Relaxed structures: Fm-3m Cu(100) on P63mc GaN(10-10)

10 cells of Cu(100) on 4 of GaN(10-10), with [011] along [0001]; the film is strained by +2.7% and +0.9% in the plane and −2.6% along its normal. The learned potential PET-MAD placed the film on the substrate, for up to three pairs of terminations. DFT then relaxed up to 6 Å on each side of the interface, with the rest of the substrate held and the rest of the film rigid, and the same atoms of each slab alone.

The interface (Cu70Ga56N56), relaxed in r2SCAN+rVV10:
182
Lattice="0 5.1828 0 -12.7295 0 0 0 0 43.2" pbc="T T F"
N -9.547 3.224 6.775
N -6.364 3.224 6.775
N -3.182 3.224 6.775
N 0 3.224 6.775
Ga -9.548 5.015 7.039
Ga -6.366 5.015 7.039
Ga -3.183 5.015 7.039
Ga -0.001 5.015 7.039
Ga -11.137 2.605 7.58
Ga -7.954 2.605 7.58
Ga -4.772 2.605 7.58
Ga -1.59 2.605 7.58
N -11.139 0.658 7.654
N -7.957 0.658 7.654
N -4.774 0.658 7.654
N -1.592 0.658 7.654
N -11.137 3.223 9.5
N -7.955 3.223 9.5
N -4.773 3.223 9.5
N -1.59 3.223 9.5
Ga -11.139 5.163 9.554
Ga -7.957 5.163 9.554
Ga -4.774 5.163 9.554
Ga -1.592 5.163 9.554
N -9.549 0.646 10.418
N -6.367 0.646 10.418
N -3.184 0.646 10.418
N -0.002 0.646 10.418
Ga -9.546 2.606 10.408
Ga -6.364 2.606 10.408
Ga -3.181 2.606 10.408
Ga 0.001 2.606 10.408
Ga -9.547 0 12.256
Ga -6.365 0 12.256
Ga -3.182 0 12.256
Ga 0 0 12.256
N -9.547 3.23 12.256
N -6.365 3.23 12.256
N -3.182 3.23 12.256
N 0 3.23 12.256
N -11.138 0.639 13.175
N -7.956 0.639 13.175
N -4.774 0.639 13.175
N -1.591 0.639 13.175
Ga -11.138 2.591 13.175
Ga -7.956 2.591 13.175
Ga -4.774 2.591 13.175
Ga -1.591 2.591 13.175
Ga -11.138 0 15.012
Ga -7.956 0 15.012
Ga -4.774 0 15.012
Ga -1.591 0 15.012
N -11.138 3.23 15.012
N -7.956 3.23 15.012
N -4.774 3.23 15.012
N -1.591 3.23 15.012
N -9.547 0.639 15.931
N -6.365 0.639 15.931
N -3.182 0.639 15.931
N 0 0.639 15.931
Ga -9.547 2.591 15.931
Ga -6.365 2.591 15.931
Ga -3.182 2.591 15.931
Ga 0 2.591 15.931
Ga -9.547 0 17.768
Ga -6.365 0 17.768
Ga -3.182 0 17.768
Ga 0 0 17.768
N -9.547 3.23 17.768
N -6.365 3.23 17.768
N -3.182 3.23 17.768
N 0 3.23 17.768
N -11.138 0.639 18.687
N -7.956 0.639 18.687
N -4.774 0.639 18.687
N -1.591 0.639 18.687
Ga -11.138 2.591 18.687
Ga -7.956 2.591 18.687
Ga -4.774 2.591 18.687
Ga -1.591 2.591 18.687
Ga -11.139 0.008 20.519
Ga -7.949 0.009 20.526
Ga -4.773 0.009 20.526
Ga -1.598 0.009 20.526
N -11.138 3.239 20.519
N -7.947 3.24 20.52
N -4.774 3.241 20.518
N -1.6 3.24 20.52
N -9.544 0.651 21.416
N -0.004 0.651 21.416
Ga -9.542 2.593 21.413
Ga -6.358 2.595 21.424
Ga -3.189 2.595 21.424
Ga -0.005 2.594 21.413
N -6.356 0.65 21.45
N -3.19 0.651 21.451
N -9.537 3.273 23.247
N -0.01 3.273 23.247
Ga -9.546 0.031 23.273
Ga -6.357 0.031 23.308
Ga -3.19 0.031 23.309
Ga -0.001 0.031 23.273
N -6.349 3.272 23.26
N -3.198 3.272 23.26
N -11.138 0.693 24.098
N -7.963 0.696 24.137
N -1.584 0.696 24.137
Ga -11.138 2.6 24.103
Ga -7.939 2.611 24.147
Ga -1.608 2.611 24.146
Ga -4.774 2.623 24.208
N -4.774 0.691 24.253
Cu -11.139 0.689 26.062
Cu -8.474 0.675 26.062
Cu -5.982 0.655 26.079
Cu -3.569 0.656 26.08
Cu -1.076 0.676 26.062
Cu -6.068 3.274 26.26
Cu -3.484 3.275 26.261
Cu -11.141 3.334 26.396
Cu -8.606 3.318 26.357
Cu -0.946 3.319 26.358
Cu -12.421 1.938 27.918
Cu -9.859 1.938 27.918
Cu -7.307 1.952 27.919
Cu -4.776 1.967 27.913
Cu -2.244 1.952 27.919
Cu -7.295 4.636 27.934
Cu -4.776 4.601 27.925
Cu -2.257 4.637 27.934
Cu -12.429 4.678 27.943
Cu -9.852 4.678 27.943
Cu -11.14 3.304 29.624
Cu -8.591 3.3 29.633
Cu -0.96 3.3 29.633
Cu -11.14 0.721 29.693
Cu -8.583 0.718 29.688
Cu -6.04 0.712 29.674
Cu -3.512 0.712 29.675
Cu -0.968 0.718 29.688
Cu -6.046 3.294 29.652
Cu -3.505 3.294 29.652
Cu -12.413 2.008 31.394
Cu -9.867 2.008 31.394
Cu -7.322 2.008 31.394
Cu -4.776 2.008 31.394
Cu -2.23 2.008 31.394
Cu -12.413 4.599 31.394
Cu -9.867 4.599 31.394
Cu -7.322 4.599 31.394
Cu -4.776 4.599 31.394
Cu -2.23 4.599 31.394
Cu -11.14 0.713 33.1
Cu -8.594 0.713 33.1
Cu -6.048 0.713 33.1
Cu -3.502 0.713 33.1
Cu -0.956 0.713 33.1
Cu -11.14 3.304 33.1
Cu -8.594 3.304 33.1
Cu -6.048 3.304 33.1
Cu -3.502 3.304 33.1
Cu -0.956 3.304 33.1
Cu -12.414 2.006 34.837
Cu -9.868 2.006 34.837
Cu -7.322 2.006 34.837
Cu -4.776 2.006 34.837
Cu -2.231 2.006 34.837
Cu -12.414 4.598 34.837
Cu -9.868 4.598 34.837
Cu -7.322 4.598 34.837
Cu -4.776 4.598 34.837
Cu -2.231 4.598 34.837
Cu -11.14 0.711 36.51
Cu -8.595 0.711 36.51
Cu -6.049 0.711 36.51
Cu -3.503 0.711 36.51
Cu -0.957 0.711 36.51
Cu -11.14 3.302 36.51
Cu -8.595 3.302 36.51
Cu -6.049 3.302 36.51
Cu -3.503 3.302 36.51
Cu -0.957 3.302 36.51

The strained slab of Fm-3m Cu(100) alone (Cu70), relaxed in r2SCAN+rVV10:
70
Lattice="0 5.1828 0 -12.7295 0 0 0 0 24" pbc="T T F"
Cu -11.14 0.758 6.855
Cu -8.594 0.758 6.856
Cu -6.048 0.759 6.856
Cu -3.503 0.759 6.855
Cu -0.957 0.759 6.855
Cu -11.141 3.35 6.855
Cu -8.595 3.349 6.855
Cu -6.048 3.351 6.855
Cu -3.502 3.351 6.855
Cu -0.957 3.35 6.856
Cu -12.413 2.054 8.533
Cu -9.868 2.054 8.533
Cu -7.322 2.055 8.533
Cu -4.776 2.055 8.533
Cu -2.23 2.054 8.533
Cu -12.413 4.646 8.533
Cu -9.867 4.645 8.533
Cu -7.322 4.646 8.532
Cu -4.776 4.646 8.533
Cu -2.23 4.646 8.533
Cu -11.14 0.759 10.273
Cu -8.594 0.759 10.272
Cu -6.049 0.759 10.273
Cu -3.503 0.759 10.273
Cu -0.957 0.759 10.273
Cu -11.14 3.35 10.273
Cu -8.594 3.35 10.273
Cu -6.049 3.35 10.273
Cu -3.503 3.35 10.273
Cu -0.957 3.35 10.273
Cu -12.413 2.055 12.001
Cu -9.867 2.055 12.001
Cu -7.321 2.055 12.001
Cu -4.776 2.055 12.001
Cu -2.23 2.055 12.001
Cu -12.413 4.646 12.001
Cu -9.867 4.646 12.001
Cu -7.321 4.646 12.001
Cu -4.776 4.646 12.001
Cu -2.23 4.646 12.001
Cu -11.14 0.759 13.707
Cu -8.594 0.759 13.707
Cu -6.048 0.759 13.707
Cu -3.502 0.759 13.707
Cu -0.956 0.759 13.707
Cu -11.14 3.35 13.707
Cu -8.594 3.35 13.707
Cu -6.048 3.35 13.707
Cu -3.502 3.35 13.707
Cu -0.956 3.35 13.707
Cu -12.414 2.053 15.444
Cu -9.868 2.053 15.444
Cu -7.322 2.053 15.444
Cu -4.776 2.053 15.444
Cu -2.23 2.053 15.444
Cu -12.414 4.644 15.444
Cu -9.868 4.644 15.444
Cu -7.322 4.644 15.444
Cu -4.776 4.644 15.444
Cu -2.23 4.644 15.444
Cu -11.14 0.757 17.117
Cu -8.594 0.757 17.117
Cu -6.049 0.757 17.117
Cu -3.503 0.757 17.117
Cu -0.957 0.757 17.117
Cu -11.14 3.349 17.117
Cu -8.594 3.349 17.117
Cu -6.049 3.349 17.117
Cu -3.503 3.349 17.117
Cu -0.957 3.349 17.117
